Relaxed structures from a DFT study of these cases:
- a C dangling bond (backed by three Si) near the interface of SiO2 on the polar faces of 4H-SiC (model 2)
- a C dangling bond (backed by three Si) with added H near the interface of SiO2 on the polar faces of 4H-SiC (model 2)

They can include metastable forms and reference structures, such as a clean host or a free molecule. Learned potentials proposed many of the starting structures, and made any amorphous part.

A periodic cell (C91H7O62Si119, net moment 1 μB), relaxed in HSE06:
279
Lattice="11.0972 0 0 -0.4268 11.089 0 -0.5752 0.4311 25.8088" pbc="T T T"
C 1.585 0.626 0.691
C 9.679 1.322 0.666
C 3.679 2.875 0.72
C 8.821 4.269 0.743
C 5.818 5.08 0.704
C 2.79 5.807 0.732
C 7.072 10.177 0.664
C 4.114 10.985 0.687
C 0.698 3.568 0.819
C -0.187 6.513 0.784
C 7.955 7.258 0.782
C 4.959 8.002 0.766
C 1.957 8.742 0.785
C 10.097 9.479 0.786
C 6.678 2.085 0.927
Si 6.247 0.345 1.34
Si 3.264 1.14 1.349
Si 5.383 3.337 1.333
Si 3.677 9.234 1.322
Si 8.803 10.701 1.303
Si 0.282 1.829 1.353
Si 8.409 2.554 1.353
Si 2.397 4.081 1.393
Si 10.507 4.787 1.414
Si 7.545 5.529 1.354
Si 4.508 6.296 1.354
Si 1.524 7.029 1.391
Si 9.651 7.761 1.385
Si 6.661 8.467 1.375
Si 0.705 9.994 1.351
C 6.245 0.35 3.241
C 3.264 1.117 3.24
C 0.271 1.834 3.245
C 5.389 3.339 3.238
C 7.526 5.528 3.248
C 4.526 6.279 3.246
C 3.681 9.253 3.227
C 0.696 9.992 3.244
C 8.788 10.71 3.213
C 8.396 2.57 3.252
C 2.401 4.067 3.271
C 10.51 4.798 3.287
C 1.543 7.023 3.271
C 9.658 7.757 3.269
C 6.669 8.49 3.259
Si 6.673 2.09 3.849
Si 1.554 0.615 3.877
Si 9.663 1.337 3.867
Si 3.687 2.839 3.88
Si 0.694 3.562 3.891
Si 8.802 4.297 3.884
Si 5.813 5.053 3.872
Si 2.825 5.79 3.887
Si -0.16 6.529 3.893
Si 7.951 7.258 3.877
Si 4.955 8.009 3.862
Si 1.973 8.758 3.867
Si 10.084 9.49 3.86
Si 7.096 10.215 3.867
Si 4.108 10.965 3.865
C 6.666 2.095 5.742
C 4.953 8.003 5.746
C 10.088 9.49 5.747
C 7.099 10.226 5.747
C 1.552 0.618 5.764
C 9.665 1.347 5.751
C 3.685 2.832 5.768
C 0.696 3.565 5.776
C 8.801 4.297 5.765
C 5.812 5.044 5.756
C 2.825 5.783 5.766
C -0.153 6.525 5.77
C 7.953 7.256 5.756
C 1.972 8.752 5.752
C 4.106 10.969 5.751
Si 10.94 0.12 6.393
Si 7.953 0.872 6.368
Si 4.967 1.601 6.392
Si 1.978 2.338 6.406
Si 10.085 3.07 6.4
Si 7.092 3.815 6.395
Si 4.108 4.558 6.402
Si 1.123 5.292 6.408
Si 9.24 6.02 6.383
Si 6.238 6.767 6.373
Si 3.24 7.51 6.376
Si 0.266 8.254 6.389
Si 8.383 8.99 6.366
Si 5.384 9.731 6.365
Si 2.401 10.473 6.393
C 7.956 0.886 8.249
C 8.383 8.989 8.244
C 5.383 9.727 8.247
C 4.967 1.602 8.29
C 1.978 2.338 8.301
C 10.088 3.073 8.296
C 7.092 3.821 8.294
C 4.105 4.559 8.299
C 1.125 5.29 8.305
C 9.253 6.01 8.261
C 6.239 6.763 8.256
C 3.227 7.504 8.253
C 0.265 8.251 8.283
C 2.399 10.472 8.287
C -0.588 11.208 8.289
Si 7.973 7.242 8.83
Si 4.931 7.988 8.837
Si 7.103 10.248 8.82
Si 1.543 0.614 8.92
Si 9.657 1.354 8.917
Si 6.676 2.097 8.918
Si 3.686 2.833 8.925
Si 0.696 3.568 8.932
Si 8.805 4.302 8.92
Si 5.81 5.052 8.922
Si 2.826 5.791 8.932
Si -0.153 6.525 8.921
Si 1.972 8.743 8.906
Si 10.08 9.478 8.902
Si 4.114 10.958 8.897
C 7.982 7.232 10.673
C 4.92 7.975 10.686
C 7.108 10.254 10.662
C 1.538 0.616 10.812
C 9.656 1.35 10.815
C 6.682 2.092 10.819
C 3.687 2.834 10.816
C 0.694 3.572 10.824
C 8.8 4.304 10.816
C 5.806 5.048 10.825
C 2.825 5.796 10.839
C -0.152 6.53 10.821
C 1.98 8.748 10.793
C 10.081 9.473 10.793
C 4.12 10.954 10.784
Si 6.668 8.489 11.094
Si 6.269 0.345 11.397
Si 3.26 1.097 11.415
Si 10.504 4.805 11.449
Si 7.519 5.563 11.412
Si 9.635 7.746 11.417
Si 3.705 9.216 11.4
Si 0.698 9.969 11.428
Si 8.783 10.698 11.397
Si 0.258 1.854 11.464
Si 8.388 2.58 11.478
Si 5.396 3.312 11.467
Si 2.403 4.066 11.465
Si 4.534 6.291 11.467
Si 1.553 7.046 11.474
C 6.664 8.478 12.817
C 6.299 0.312 13.303
C 3.27 1.081 13.295
C 10.491 4.82 13.337
C 7.503 5.598 13.307
C 9.602 7.745 13.347
C 3.754 9.208 13.302
C 0.701 9.965 13.321
C 8.762 10.662 13.292
C 0.242 1.864 13.385
C 8.4 2.582 13.416
C 5.403 3.288 13.389
C 2.408 4.069 13.364
C 4.543 6.302 13.448
C 1.551 7.085 13.393
Si 7.773 7.43 13.833
Si 7.042 9.971 13.815
Si 4.163 10.942 13.836
Si 1.543 0.614 13.907
Si 3.671 2.792 13.949
Si 5.203 8.068 13.855
Si 10.07 9.458 13.869
Si 9.646 1.262 13.996
Si 6.701 2.022 13.978
Si 0.677 3.61 13.988
Si 8.774 4.372 13.958
Si 5.837 5.043 13.953
Si 2.796 5.813 14.028
Si -0.183 6.549 13.951
Si 2.05 8.83 14.006
C 6.679 8.503 15.127
H 1.516 0.61 15.373
O 9.973 9.438 15.5
O 4.262 10.875 15.464
O 9.72 0.911 15.624
O 6.769 1.879 15.606
O 3.59 2.658 15.573
O 0.682 3.88 15.63
O 8.611 4.533 15.597
O 6.012 5.051 15.586
O -0.058 6.421 15.587
O 2.239 9.216 15.64
O 2.495 5.761 15.668
H 6.695 8.516 16.212
Si 1.003 5.37 16.25
Si 7.315 4.83 16.531
Si 3.188 10.25 16.496
Si 9.592 10.636 16.489
Si 3.575 2.012 17.044
O 2.933 0.503 17.14
Si 6.593 2.118 17.192
O 8.327 10.224 17.435
O 7.032 3.619 17.534
O 7.527 6.073 17.517
O -0.254 10.811 17.488
O 5.069 1.887 17.617
O 4.046 9.518 17.642
O 0.832 5.48 17.848
O 2.783 3.057 17.992
O 7.516 1.237 18.142
O 5.805 7.71 18.473
Si 7.925 11.112 18.74
Si 4.504 8.573 18.848
O 0.753 1.813 18.887
Si 6.913 6.625 18.898
Si 0.166 0.359 18.963
O 3.3 7.549 19.087
Si 1.943 2.763 19.34
Si 0.563 5.402 19.445
O 9.727 0.462 19.461
O 8.115 7.424 19.592
O 6.347 5.486 19.932
O 10.131 5.75 19.872
O -0.499 8.335 19.934
O 7.057 10.408 19.89
O 1.119 3.991 19.957
O 0.658 10.626 20.011
O 4.771 9.352 20.244
O 3.797 5.25 20.32
O 1.427 6.434 20.331
Si 9.515 7.19 20.317
O 5.314 0.812 20.384
O 2.934 2.111 20.425
Si 3.004 6.65 20.378
Si 5.703 10.568 20.753
Si 5.236 4.838 20.929
Si 0.185 9.413 20.938
Si 4.355 1.861 21.135
O 5.225 3.232 21.105
O 3.489 7.399 21.719
O 1.387 8.85 21.834
O 9.189 7.418 21.895
O 10.126 9.872 21.978
O 6.04 10.611 22.341
O 5.381 5.412 22.442
O 3.985 1.21 22.576
Si 2.694 8.419 22.665
Si 9.341 8.745 22.817
O 3.528 9.728 23.096
O 7.993 9.372 23.399
Si 7.005 10.63 23.637
Si 3.088 11.186 23.638
O 8.162 0.978 23.775
Si 5.508 4.689 23.877
O 1.476 11.07 23.88
O 7.02 4.183 23.992
O 2.438 7.631 24.049
O -0.418 1.157 24.102
O 4.586 3.364 24.092
O 2.705 4.937 24.085
O 10.216 8.297 24.101
O 1.9 2.498 24.152
O 9.359 3.37 24.22
O 8.962 6.004 24.229
O 0.449 6.024 24.255
Si 1.092 1.167 24.642
Si 9.282 1.799 24.607
Si 3.072 3.472 24.685
Si 8.39 4.576 24.712
Si 1.991 6.229 24.705
Si 10.252 6.826 24.765
O 4.141 0.527 25.069
O 5.227 5.765 25.076
O 6.264 10.366 25.054
H 0.121 4.023 25.534
H 7.362 7.711 25.495
H 4.417 8.421 25.481
H 1.35 9.159 25.501
H 9.552 9.86 25.504

A periodic cell (C91H7O62Si119, charge -1), relaxed in HSE06:
279
Lattice="11.0972 0 0 -0.4268 11.089 0 -0.5752 0.4311 25.8088" pbc="T T T"
C 1.591 0.626 0.696
C 9.681 1.322 0.679
C 3.697 2.876 0.719
C 8.815 4.266 0.747
C 5.819 5.069 0.718
C 2.794 5.807 0.741
C 7.073 10.185 0.68
C 4.127 10.988 0.695
C 6.691 2.091 0.812
C 0.704 3.567 0.824
C -0.184 6.514 0.794
C 7.956 7.26 0.792
C 4.963 8.001 0.777
C 1.966 8.745 0.794
C 10.102 9.48 0.796
Si 6.274 0.424 1.312
Si 3.279 1.143 1.344
Si 8.34 2.536 1.333
Si 5.449 3.283 1.316
Si 3.691 9.243 1.33
Si 8.803 10.707 1.308
Si 0.277 1.828 1.355
Si 2.412 4.072 1.391
Si 10.5 4.779 1.413
Si 7.544 5.523 1.355
Si 4.519 6.287 1.357
Si 1.529 7.03 1.396
Si 9.652 7.761 1.391
Si 6.664 8.477 1.381
Si 0.711 9.997 1.354
C 6.245 0.34 3.241
C 3.27 1.117 3.242
C 5.385 3.345 3.242
C 3.684 9.251 3.236
C 8.791 10.711 3.221
C 0.279 1.834 3.251
C 8.413 2.574 3.256
C 2.405 4.067 3.274
C 10.513 4.798 3.29
C 7.529 5.526 3.254
C 4.53 6.28 3.253
C 1.546 7.024 3.278
C 9.66 7.758 3.277
C 6.673 8.488 3.268
C 0.7 9.993 3.251
Si 6.678 2.089 3.815
Si 1.563 0.618 3.873
Si 9.663 1.345 3.863
Si 3.7 2.843 3.875
Si 0.699 3.562 3.886
Si 8.805 4.287 3.881
Si 5.813 5.043 3.869
Si 2.83 5.788 3.884
Si -0.158 6.527 3.891
Si 7.951 7.254 3.876
Si 4.959 8.009 3.862
Si 1.978 8.759 3.867
Si 10.084 9.493 3.86
Si 7.091 10.221 3.863
Si 4.123 10.968 3.861
C 6.67 2.095 5.737
C 1.555 0.617 5.768
C 9.67 1.346 5.757
C 3.686 2.831 5.773
C 0.699 3.565 5.778
C 8.805 4.299 5.771
C 5.816 5.046 5.762
C 2.828 5.782 5.769
C -0.151 6.524 5.774
C 7.956 7.256 5.762
C 4.956 8.003 5.752
C 1.975 8.752 5.758
C 10.092 9.489 5.752
C 7.103 10.226 5.753
C 4.107 10.969 5.756
Si 10.942 0.121 6.391
Si 7.954 0.874 6.362
Si 4.973 1.602 6.385
Si 1.982 2.337 6.403
Si 10.087 3.07 6.396
Si 7.094 3.812 6.388
Si 4.112 4.556 6.398
Si 1.125 5.291 6.404
Si 9.242 6.019 6.382
Si 6.241 6.767 6.372
Si 3.244 7.51 6.374
Si 0.269 8.254 6.387
Si 8.385 8.992 6.364
Si 5.387 9.733 6.363
Si 2.405 10.474 6.391
C 8.386 8.989 8.249
C 7.958 0.887 8.251
C 4.97 1.602 8.292
C 1.979 2.338 8.304
C 10.091 3.073 8.299
C 7.095 3.821 8.296
C 4.107 4.559 8.301
C 1.127 5.29 8.307
C 9.256 6.011 8.265
C 6.242 6.764 8.261
C 3.23 7.504 8.257
C 0.268 8.251 8.287
C 5.385 9.727 8.251
C 2.401 10.472 8.291
C -0.585 11.208 8.293
Si 7.976 7.243 8.828
Si 4.934 7.989 8.835
Si 7.105 10.249 8.818
Si 1.545 0.614 8.918
Si 9.659 1.354 8.913
Si 6.678 2.097 8.914
Si 3.689 2.833 8.921
Si 0.698 3.567 8.929
Si 8.807 4.301 8.916
Si 5.813 5.051 8.919
Si 2.828 5.791 8.929
Si -0.151 6.525 8.919
Si 1.974 8.744 8.903
Si 10.083 9.479 8.9
Si 4.116 10.959 8.894
C 7.984 7.233 10.676
C 4.922 7.975 10.688
C 7.109 10.254 10.664
C 1.54 0.616 10.815
C 9.657 1.35 10.817
C 6.683 2.093 10.822
C 3.688 2.834 10.817
C 0.696 3.573 10.827
C 8.801 4.305 10.819
C 5.808 5.048 10.827
C 2.826 5.796 10.841
C -0.15 6.53 10.823
C 1.982 8.748 10.796
C 10.083 9.474 10.796
C 4.122 10.955 10.786
Si 6.67 8.49 11.094
Si 6.271 0.346 11.395
Si 3.261 1.097 11.414
Si 10.505 4.806 11.447
Si 7.521 5.563 11.411
Si 9.637 7.746 11.416
Si 3.707 9.217 11.399
Si 0.699 9.969 11.427
Si 8.784 10.698 11.396
Si 0.259 1.854 11.463
Si 8.39 2.58 11.476
Si 5.397 3.312 11.465
Si 2.405 4.066 11.463
Si 4.535 6.292 11.465
Si 1.555 7.046 11.472
C 6.665 8.479 12.818
C 6.3 0.313 13.304
C 3.271 1.082 13.296
C 10.491 4.82 13.338
C 7.503 5.598 13.309
C 9.602 7.746 13.349
C 3.755 9.209 13.303
C 0.702 9.965 13.324
C 8.762 10.663 13.294
C 0.243 1.864 13.387
C 8.402 2.582 13.419
C 5.404 3.288 13.389
C 2.409 4.069 13.365
C 1.552 7.086 13.394
C 4.544 6.303 13.45
Si 7.773 7.43 13.833
Si 7.043 9.972 13.815
Si 4.164 10.943 13.835
Si 1.544 0.614 13.906
Si 3.672 2.793 13.948
Si -0.182 6.549 13.95
Si 5.204 8.068 13.855
Si 10.071 9.458 13.87
Si 9.647 1.262 13.997
Si 6.701 2.022 13.977
Si 0.677 3.61 13.987
Si 8.774 4.373 13.959
Si 5.837 5.042 13.951
Si 2.797 5.813 14.027
Si 2.051 8.831 14.006
C 6.679 8.503 15.129
H 1.516 0.611 15.373
O 9.972 9.438 15.503
O 4.262 10.877 15.464
O 9.722 0.911 15.627
O 6.766 1.881 15.607
O 3.589 2.659 15.573
O 0.681 3.878 15.629
O 8.61 4.537 15.599
O 6.01 5.049 15.587
O -0.058 6.421 15.586
O 2.241 9.216 15.642
O 2.495 5.759 15.668
Si 1.002 5.369 16.249
H 6.695 8.515 16.213
Si 7.312 4.832 16.532
Si 3.189 10.252 16.496
Si 9.591 10.635 16.493
Si 3.571 2.015 17.043
O 2.933 0.504 17.139
Si 6.59 2.119 17.192
O 8.323 10.225 17.437
O 7.033 3.619 17.534
O 7.518 6.075 17.518
O -0.257 10.803 17.495
O 5.066 1.892 17.615
O 4.048 9.523 17.642
O 0.827 5.477 17.845
O 2.774 3.058 17.988
O 7.513 1.237 18.139
O 5.798 7.712 18.474
Si 7.919 11.112 18.744
O 0.756 1.804 18.885
Si 6.904 6.625 18.903
Si 4.499 8.579 18.852
Si 0.162 0.353 18.971
O 3.289 7.559 19.082
Si 1.939 2.76 19.341
Si 0.555 5.4 19.443
O 9.721 0.467 19.46
O 8.11 7.424 19.589
O 6.337 5.488 19.931
O 10.122 5.748 19.864
O -0.508 8.332 19.932
O 7.049 10.41 19.891
O 1.106 3.987 19.951
O 0.647 10.619 20.022
O 4.767 9.358 20.245
O 3.789 5.256 20.3
O 1.419 6.434 20.321
Si 9.508 7.188 20.321
O 5.312 0.818 20.382
O 2.933 2.112 20.419
Si 2.996 6.653 20.373
Si 5.697 10.575 20.764
Si 5.221 4.845 20.936
Si 0.171 9.405 20.95
Si 4.352 1.863 21.143
O 5.217 3.237 21.091
O 3.478 7.403 21.71
O 1.367 8.829 21.841
O 9.184 7.409 21.895
O 10.105 9.862 21.978
O 6.033 10.617 22.346
O 5.349 5.427 22.438
O 3.973 1.198 22.568
Si 2.684 8.414 22.67
Si 9.323 8.736 22.826
O 3.512 9.73 23.075
O 7.966 9.355 23.384
Si 7 10.63 23.649
Si 3.071 11.182 23.641
O 8.18 0.962 23.764
O 7.036 4.231 23.913
Si 5.507 4.681 23.872
O 1.456 11.069 23.865
O 4.561 3.369 24.015
O -0.421 1.168 24.11
O 2.687 4.934 24.093
O 2.449 7.627 24.052
O 10.201 8.297 24.106
O 1.905 2.492 24.152
O 9.344 3.365 24.227
O 8.97 6 24.237
O 0.451 6.043 24.256
Si 1.088 1.17 24.648
Si 9.271 1.798 24.627
Si 3.082 3.468 24.685
Si 8.374 4.573 24.716
Si 1.992 6.228 24.718
Si 10.249 6.826 24.779
O 4.119 0.497 25.068
O 5.228 5.742 25.081
O 6.272 10.361 25.064
H 0.122 4.018 25.539
H 7.363 7.714 25.506
H 4.423 8.423 25.492
H 1.36 9.162 25.511
H 9.555 9.863 25.514

A periodic cell (C91H7O62Si119, charge +1), relaxed in HSE06:
279
Lattice="11.0972 0 0 -0.4268 11.089 0 -0.5752 0.4311 25.8088" pbc="T T T"
C 7.076 10.174 0.646
C 1.579 0.625 0.687
C 9.676 1.32 0.66
C 3.669 2.873 0.723
C 8.823 4.271 0.745
C 5.822 5.086 0.694
C 2.789 5.805 0.725
C 4.104 10.987 0.678
C 0.695 3.567 0.816
C -0.188 6.512 0.776
C 7.956 7.258 0.773
C 4.958 8.004 0.757
C 1.952 8.742 0.776
C 10.095 9.478 0.776
C 6.671 2.084 1.092
Si 6.229 0.292 1.349
Si 3.252 1.137 1.349
Si 5.34 3.373 1.341
Si 4.501 6.302 1.35
Si 3.668 9.227 1.315
Si 0.702 9.992 1.347
Si 8.806 10.697 1.299
Si 0.286 1.83 1.353
Si 8.458 2.567 1.365
Si 2.387 4.087 1.394
Si 10.514 4.794 1.416
Si 7.548 5.534 1.354
Si 1.522 7.029 1.386
Si 9.653 7.76 1.38
Si 6.659 8.46 1.368
C 6.248 0.364 3.25
C 3.258 1.117 3.236
C 0.268 1.835 3.241
C 5.395 3.334 3.248
C 7.526 5.533 3.243
C 4.526 6.28 3.24
C 3.681 9.255 3.218
C 0.695 9.992 3.239
C 8.789 10.709 3.205
C 8.383 2.57 3.264
C 2.399 4.068 3.269
C 10.509 4.799 3.285
C 1.544 7.023 3.265
C 9.658 7.757 3.263
C 6.668 8.493 3.251
Si 1.548 0.613 3.879
Si 9.669 1.327 3.87
Si 6.671 2.093 3.881
Si 3.672 2.835 3.884
Si 0.692 3.563 3.896
Si 8.803 4.313 3.889
Si 5.817 5.068 3.874
Si 2.823 5.792 3.89
Si -0.158 6.532 3.895
Si 7.953 7.264 3.877
Si 4.953 8.012 3.862
Si 1.971 8.757 3.867
Si 10.087 9.486 3.861
Si 7.107 10.208 3.868
Si 4.092 10.964 3.867
C 9.662 1.35 5.747
C 4.952 8.004 5.74
C 1.972 8.753 5.747
C 10.087 9.491 5.742
C 7.096 10.229 5.742
C 4.107 10.971 5.746
C 1.55 0.619 5.761
C 6.665 2.097 5.752
C 3.686 2.834 5.765
C 0.695 3.566 5.774
C 8.799 4.297 5.763
C 5.811 5.043 5.752
C 2.825 5.784 5.763
C -0.154 6.526 5.767
C 7.951 7.257 5.752
Si 10.94 0.119 6.396
Si 7.953 0.872 6.376
Si 4.963 1.602 6.401
Si 1.975 2.338 6.41
Si 10.086 3.072 6.405
Si 7.092 3.819 6.404
Si 4.105 4.561 6.406
Si 1.122 5.294 6.412
Si 9.241 6.024 6.386
Si 6.237 6.771 6.375
Si 3.239 7.511 6.379
Si 0.266 8.255 6.392
Si 8.384 8.99 6.368
Si 5.382 9.73 6.368
Si 2.398 10.472 6.395
C 7.956 0.887 8.249
C 8.382 8.991 8.241
C 5.382 9.728 8.243
C 4.965 1.602 8.29
C 1.978 2.34 8.299
C 10.087 3.074 8.294
C 7.092 3.823 8.294
C 4.104 4.56 8.297
C 1.124 5.291 8.303
C 9.252 6.011 8.258
C 6.238 6.764 8.252
C 3.226 7.505 8.251
C 0.264 8.252 8.281
C 2.399 10.473 8.284
C -0.589 11.21 8.286
Si 7.972 7.243 8.832
Si 4.929 7.989 8.84
Si 7.102 10.248 8.825
Si 1.543 0.615 8.923
Si 9.657 1.355 8.922
Si 6.675 2.098 8.923
Si 3.685 2.835 8.931
Si 0.696 3.57 8.936
Si 8.805 4.303 8.925
Si 5.808 5.053 8.928
Si 2.825 5.793 8.937
Si -0.153 6.526 8.925
Si 1.971 8.744 8.909
Si 10.08 9.479 8.905
Si 4.113 10.958 8.902
C 7.981 7.233 10.672
C 4.919 7.975 10.685
C 7.107 10.255 10.662
C 1.538 0.617 10.81
C 9.656 1.351 10.815
C 6.681 2.093 10.819
C 3.686 2.834 10.816
C 0.694 3.573 10.823
C 8.799 4.305 10.816
C 5.805 5.049 10.825
C 2.825 5.797 10.838
C -0.152 6.531 10.819
C 1.98 8.749 10.792
C 10.081 9.474 10.791
C 4.12 10.955 10.783
Si 6.667 8.49 11.097
Si 6.269 0.346 11.401
Si 3.259 1.098 11.419
Si 7.519 5.564 11.416
Si 9.635 7.747 11.419
Si 3.705 9.217 11.404
Si 0.697 9.97 11.43
Si 8.783 10.699 11.399
Si 0.258 1.855 11.468
Si 8.388 2.58 11.481
Si 5.395 3.313 11.471
Si 2.403 4.067 11.469
Si 10.504 4.806 11.452
Si 4.533 6.292 11.472
Si 1.553 7.046 11.477
C 6.664 8.478 12.818
C 6.298 0.313 13.304
C 3.27 1.082 13.297
C 10.491 4.82 13.338
C 7.503 5.599 13.307
C 9.602 7.745 13.345
C 3.754 9.208 13.302
C 0.7 9.966 13.32
C 8.761 10.663 13.29
C 0.243 1.865 13.385
C 8.4 2.582 13.415
C 5.404 3.289 13.389
C 2.408 4.07 13.365
C 4.543 6.303 13.448
C 1.551 7.086 13.392
Si 7.773 7.431 13.836
Si 7.043 9.972 13.817
Si 4.162 10.942 13.84
Si 1.542 0.615 13.91
Si 5.203 8.068 13.858
Si 10.07 9.458 13.869
Si 9.646 1.262 13.997
Si 6.701 2.022 13.981
Si 3.672 2.793 13.953
Si 0.677 3.611 13.992
Si 8.774 4.372 13.961
Si 5.837 5.044 13.956
Si 2.796 5.814 14.031
Si -0.183 6.55 13.954
Si 2.048 8.831 14.008
C 6.679 8.504 15.128
H 1.514 0.611 15.376
O 9.97 9.435 15.498
O 4.263 10.872 15.467
O 9.72 0.91 15.622
O 6.769 1.88 15.608
O 3.596 2.659 15.575
O 0.683 3.881 15.631
O 8.61 4.53 15.597
O 6.013 5.054 15.588
O -0.058 6.421 15.588
O 2.236 9.217 15.64
O 2.495 5.762 15.669
H 6.696 8.517 16.212
Si 1.004 5.372 16.253
Si 7.315 4.829 16.533
Si 3.185 10.25 16.499
Si 9.591 10.634 16.487
Si 3.578 2.012 17.046
O 2.932 0.505 17.14
Si 6.593 2.117 17.195
O 8.326 10.225 17.433
O 7.027 3.62 17.537
O 7.533 6.072 17.518
O -0.253 10.809 17.483
O 5.071 1.881 17.622
O 4.036 9.513 17.647
O 0.836 5.482 17.851
O 2.79 3.06 17.995
O 7.519 1.24 18.148
O 5.808 7.71 18.47
Si 7.929 11.113 18.738
Si 4.503 8.566 18.845
O 0.756 1.815 18.879
Si 6.916 6.625 18.896
Si 0.168 0.361 18.955
O 3.306 7.535 19.092
Si 1.943 2.764 19.337
Si 0.565 5.401 19.448
O 9.731 0.458 19.462
O 8.114 7.425 19.597
O 6.348 5.487 19.934
O 10.133 5.75 19.876
O -0.496 8.334 19.935
O 7.061 10.405 19.89
O 1.119 3.99 19.96
O 0.664 10.629 20.003
O 4.771 9.343 20.246
O 3.797 5.24 20.339
O 1.429 6.43 20.341
Si 9.517 7.19 20.315
O 5.311 0.804 20.386
O 2.933 2.111 20.427
Si 3.007 6.641 20.384
Si 5.704 10.56 20.743
Si 5.243 4.83 20.925
Si 0.193 9.417 20.928
Si 4.355 1.858 21.127
O 5.232 3.225 21.114
O 3.493 7.39 21.728
O 1.398 8.863 21.829
O 9.189 7.421 21.896
O 10.138 9.876 21.978
O 6.043 10.602 22.337
O 5.402 5.395 22.448
O 3.989 1.218 22.581
Si 2.697 8.42 22.659
Si 9.352 8.749 22.81
O 3.535 9.723 23.11
O 8.014 9.384 23.415
Si 7.007 10.626 23.627
Si 3.097 11.186 23.631
O 8.144 0.986 23.788
Si 5.511 4.683 23.88
O 1.486 11.071 23.889
O 7.011 4.149 24.043
O 2.426 7.633 24.046
O -0.42 1.148 24.101
O 4.602 3.353 24.142
O 2.72 4.938 24.081
O 10.227 8.292 24.096
O 1.892 2.504 24.157
O 9.369 3.371 24.219
O 8.955 6.003 24.229
O 0.447 6.003 24.255
Si 1.091 1.165 24.635
Si 9.283 1.799 24.593
Si 3.068 3.472 24.682
Si 8.398 4.573 24.709
Si 1.99 6.227 24.692
Si 10.255 6.823 24.753
O 6.259 10.36 25.048
O 4.152 0.544 25.067
O 5.226 5.77 25.074
H 0.119 4.025 25.531
H 7.363 7.709 25.486
H 4.413 8.421 25.471
H 1.345 9.157 25.492
H 9.55 9.857 25.495
